Relaxed surfaces of GaB6 (C2/m)

Miller indices refer to the conventional cell with roughly a = 8.4 Å, b = 4.9 Å, c = 30.6 Å, beta = 97.3°. A slab's termination, or an adsorbate's site, needn't be the most stable one. Unless it was free, the lattice is the bulk crystal's, which may come from another functional.

A (20-1) slab (300 B and 50 Ga atoms), relaxed in r2SCAN with the first 81 atoms held:
350
Lattice="4.89 0 0 -2.445 30.3197 0 0 0 35.0447" pbc="T T F"
B 2.445 8.084 15.211
B -0.87 16.43 15.248
B 0.87 16.43 15.248
B -1.005 19.547 15.222
B 1.005 19.547 15.222
Ga 2.445 30.139 15.206
Ga 2.445 2.708 15.39
B 2.445 11.198 15.413
B 2.445 20.6 15.409
Ga 0 4.159 15.573
B 2.445 23.724 15.612
B 2.445 6.402 15.844
Ga 0 25.967 15.883
B 2.445 9.526 16.047
B 2.445 18.928 16.043
Ga 2.445 27.417 16.067
B 1.005 10.578 16.235
B 3.885 10.578 16.235
B -0.87 13.696 16.209
B 0.87 13.696 16.209
B 2.445 22.042 16.246
Ga 0 30.306 16.25
B -1.01 23.093 16.433
B 1.01 23.093 16.433
B 1.575 12.236 16.59
B 3.315 12.236 16.59
B 1.44 15.353 16.563
B 3.45 15.353 16.563
B 0 7.004 16.765
B 0 16.406 16.752
B -1.568 24.774 16.779
B 1.568 24.774 16.779
Ga 0 1.872 16.984
B 0 19.522 16.951
B 0 5.31 17.377
B 0 14.733 17.385
B 1.438 6.369 17.579
B 3.452 6.369 17.579
B 1.576 9.502 17.55
B 3.314 9.502 17.55
B 0 17.849 17.584
Ga 0 28.043 17.608
B -1.578 22.018 17.744
B 1.578 22.018 17.744
B -1.44 18.902 17.773
B 1.44 18.902 17.773
B 0.867 8.043 17.934
B 4.023 8.043 17.934
B 1.005 11.159 17.905
B 3.885 11.159 17.905
Ga 2.445 2.018 18.071
B 2.445 12.212 18.094
B -0.869 20.559 18.128
B 0.869 20.559 18.128
B -1.007 23.692 18.1
B 1.007 23.692 18.1
B 2.445 15.328 18.294
B 2.445 24.751 18.301
B 2.445 10.539 18.727
Ga 2.445 28.189 18.695
B 0.877 5.288 18.899
B 4.013 5.288 18.899
B 2.445 13.655 18.926
B 2.445 23.057 18.913
B -1.005 14.708 19.115
B 1.005 14.708 19.115
B -0.87 17.826 19.089
B 0.87 17.826 19.089
B 1.435 6.968 19.245
B 3.455 6.968 19.245
B 0 8.019 19.433
B -1.44 19.483 19.443
B 1.44 19.483 19.443
Ga 0 30.075 19.428
B 1.575 16.365 19.47
B 3.315 16.365 19.47
Ga 0 2.644 19.611
B 0 11.133 19.635
B 0 20.536 19.631
Ga 2.445 4.094 19.795
B 0 23.659 19.834
B 2.445 11.165 7.12
B 2.445 23.671 7.363
B 2.445 9.562 7.522
B 0 15.07 7.545
Ga 0 30.28 7.512
B -0.868 13.774 7.695
B 0.868 13.774 7.695
Ga 2.445 2.466 7.835
B 0.882 10.632 7.766
B 4.008 10.632 7.766
B 2.445 22.042 7.767
B 1.601 15.427 7.928
B 3.289 15.427 7.928
B 1.55 12.303 8.04
B 3.34 12.303 8.04
B -0.895 23.1 8.01
B 0.895 23.1 8.01
Ga 2.445 29.457 8.039
Ga 0 3.542 8.069
B 0 16.551 8.132
Ga 0 26.162 8.18
B 0 7.088 8.328
B -1.557 24.775 8.309
B 1.557 24.775 8.309
B 2.445 8.145 8.397
B 0 19.66 8.467
B 2.445 20.549 8.536
B 0 5.482 8.858
B 0 18.007 8.938
B 1.522 6.546 9.12
B 3.368 6.546 9.12
B 1.573 9.648 9.096
B 3.317 9.648 9.096
Ga 0 28.329 9.248
B -1.492 19.069 9.268
B 1.492 19.069 9.268
B -1.578 22.112 9.326
B 1.578 22.112 9.326
Ga 0 1.379 9.38
B 0.985 11.29 9.449
B 3.905 11.29 9.449
B 0.875 8.128 9.464
B 4.015 8.128 9.464
B 2.445 12.341 9.596
B -0.873 20.628 9.677
B 0.873 20.628 9.677
B -0.999 23.753 9.688
B 0.999 23.753 9.688
B 2.445 15.376 9.782
B 2.445 24.815 9.858
Ga 2.445 0.46 10.319
B 2.445 10.689 10.273
B 0.87 5.434 10.48
B 4.02 5.434 10.48
B 2.445 13.768 10.464
B 2.445 23.133 10.499
Ga 2.445 28.312 10.456
B -0.873 17.911 10.55
B 0.873 17.911 10.55
B -0.903 14.787 10.663
B 0.903 14.787 10.663
B 1.445 7.101 10.856
B 3.445 7.101 10.856
B 0 8.181 11.004
B 1.576 16.448 10.956
B 3.314 16.448 10.956
B -1.435 19.567 11.014
B 1.435 19.567 11.014
Ga 0 3.173 11.203
B 0 11.288 11.197
B 0 20.64 11.209
Ga 2.445 4.224 11.44
B 0 23.766 11.398
B 0 6.51 11.643
Ga 2.445 25.975 11.644
B 0 9.619 11.822
B 0 18.936 11.774
Ga 0 0.216 11.916
Ga 0 27.396 11.878
B 1.436 10.666 12.008
B 3.454 10.666 12.008
B 1.582 13.768 11.982
B 3.308 13.768 11.982
B 0 22.086 12.034
B -1.429 23.14 12.216
B 1.429 23.14 12.216
B -1.014 15.42 12.326
B 1.014 15.42 12.326
B -0.872 12.318 12.373
B 0.872 12.318 12.373
B 2.445 16.474 12.485
Ga 2.445 1.892 12.57
B 2.445 7.079 12.57
B -0.877 24.827 12.558
B 0.877 24.827 12.558
B 2.445 19.567 12.729
B 2.445 5.394 13.169
B 2.445 14.806 13.154
Ga 2.445 28.216 13.231
B 0.869 9.578 13.325
B 4.021 9.578 13.325
B 1.009 6.446 13.37
B 3.881 6.446 13.37
B 2.445 17.9 13.351
B -1.004 18.95 13.546
B 1.004 18.95 13.546
B -0.869 22.068 13.528
B 0.869 22.068 13.528
B 1.578 8.121 13.72
B 3.312 8.121 13.72
B 1.44 11.236 13.682
B 3.45 11.236 13.682
Ga 0 2.08 13.769
B 0 12.286 13.875
B -1.576 20.611 13.904
B 1.576 20.611 13.904
B -1.437 23.745 13.88
B 1.437 23.745 13.88
B 0 15.4 14.056
B 0 24.802 14.082
Ga 0 28.263 14.436
B 0 10.613 14.503
B 1.569 5.355 14.686
B 3.321 5.355 14.686
B 0 13.73 14.703
B 0 23.109 14.693
B 1.443 14.778 14.885
B 3.447 14.778 14.885
B 1.577 17.886 14.865
B 3.313 17.886 14.865
B 1.008 7.039 15.031
B 3.882 7.039 15.031
B 0 6.337 20.062
Ga 2.445 25.872 20.133
B 0 9.463 20.276
B 0 18.862 20.27
Ga 0 27.284 20.328
B 1.576 13.631 20.431
B 3.314 13.631 20.431
Ga 0 0.11 20.532
B 1.441 10.518 20.469
B 3.449 10.518 20.469
B 0 21.972 20.459
B -1.435 23.012 20.653
B 1.435 23.012 20.653
B -0.87 12.172 20.822
B 0.87 12.172 20.822
B -1.001 15.284 20.792
B 1.001 15.284 20.792
B 2.445 6.974 20.967
B 2.445 16.333 20.974
B -0.876 24.687 21.018
B 0.876 24.687 21.018
Ga 2.445 1.799 21.183
B 2.445 19.447 21.179
B 2.445 5.289 21.547
B 2.445 14.66 21.62
Ga 2.445 28.057 21.617
B 1.003 6.326 21.772
B 3.887 6.326 21.772
B 0.867 9.446 21.78
B 4.023 9.446 21.78
B 2.445 17.775 21.805
B -1.004 18.823 22
B 1.004 18.823 22
B -0.866 21.928 21.956
B 0.866 21.928 21.956
B 1.576 7.988 22.148
B 3.314 7.988 22.148
B 1.438 11.096 22.154
B 3.451 11.096 22.154
B 0 12.145 22.333
B -1.434 23.588 22.328
B 1.434 23.588 22.328
B -1.577 20.477 22.355
B 1.577 20.477 22.355
B 0 15.254 22.517
B 0 24.641 22.526
Ga 0 1.742 22.746
B 0 10.475 22.975
Ga 0 27.992 23.004
B 1.573 5.237 23.067
B 3.317 5.237 23.067
B 0 22.95 23.133
B 0 13.581 23.169
B 1.429 14.629 23.336
B 3.46 14.629 23.336
B 1.575 17.741 23.306
B 3.315 17.741 23.306
Ga 2.445 3.052 23.498
B 1.007 6.907 23.462
B 3.883 6.907 23.462
B 2.445 7.959 23.646
Ga 2.445 29.631 23.613
B -0.864 16.287 23.687
B 0.864 16.287 23.687
B -1.002 19.399 23.68
B 1.002 19.399 23.68
B 2.445 11.079 23.916
B 2.445 20.443 23.859
Ga 0 4.018 24
B 2.445 23.543 24.015
B 2.445 6.283 24.268
Ga 0 25.829 24.302
B 2.445 9.378 24.524
B 2.445 18.778 24.502
B 1.009 10.448 24.708
B 3.881 10.448 24.708
B -0.868 13.584 24.683
B 0.868 13.584 24.683
B 2.445 21.868 24.711
B -1.016 22.936 24.841
B 1.016 22.936 24.841
Ga 0 29.902 24.763
B 1.546 15.253 24.997
B 3.344 15.253 24.997
B 1.569 12.118 25.098
B 3.321 12.118 25.098
B -1.567 24.63 25.118
B 1.567 24.63 25.118
B 0 6.877 25.152
B 0 16.283 25.204
B 0 19.398 25.382
Ga 2.445 1.847 25.683
B 0 5.178 25.724
B 1.45 6.262 25.947
B 3.44 6.262 25.947
B 0 14.655 25.855
B 1.547 9.359 26.045
B 3.343 9.359 26.045
B 0 17.727 26.042
Ga 0 27.699 26.063
B -1.455 18.789 26.193
B 1.455 18.789 26.193
B -1.546 21.922 26.234
B 1.546 21.922 26.234
Ga 2.445 29.179 26.309
B 0.844 7.872 26.421
B 4.046 7.872 26.421
B -0.884 11.045 26.386
B 0.884 11.045 26.386
B -0.89 23.637 26.481
B 0.89 23.637 26.481
Ga 0 1.347 26.648
B -0.843 20.435 26.628
B 0.843 20.435 26.628
B 2.445 12.123 26.67
B 2.445 24.691 26.661
B 2.445 10.474 26.943
Ga 2.445 26.727 26.885
B 2.445 23.084 27.079
Ga 2.445 3.812 27.161
B 0.856 5.228 27.27
B 4.034 5.228 27.27
B 2.445 13.573 27.483
B -0.894 17.783 27.525
B 0.894 17.783 27.525
B -0.872 14.697 27.643
B 0.872 14.697 27.643
B 1.594 6.784 27.684
B 3.296 6.784 27.684
B 0 7.244 27.869
B 1.609 19.385 27.889
B 3.281 19.385 27.889
B 1.564 16.353 27.96
B 3.326 16.353 27.96
B 2.445 15.035 28.108
B 0 19.796 28.08
Ga 0 3.405 28.308
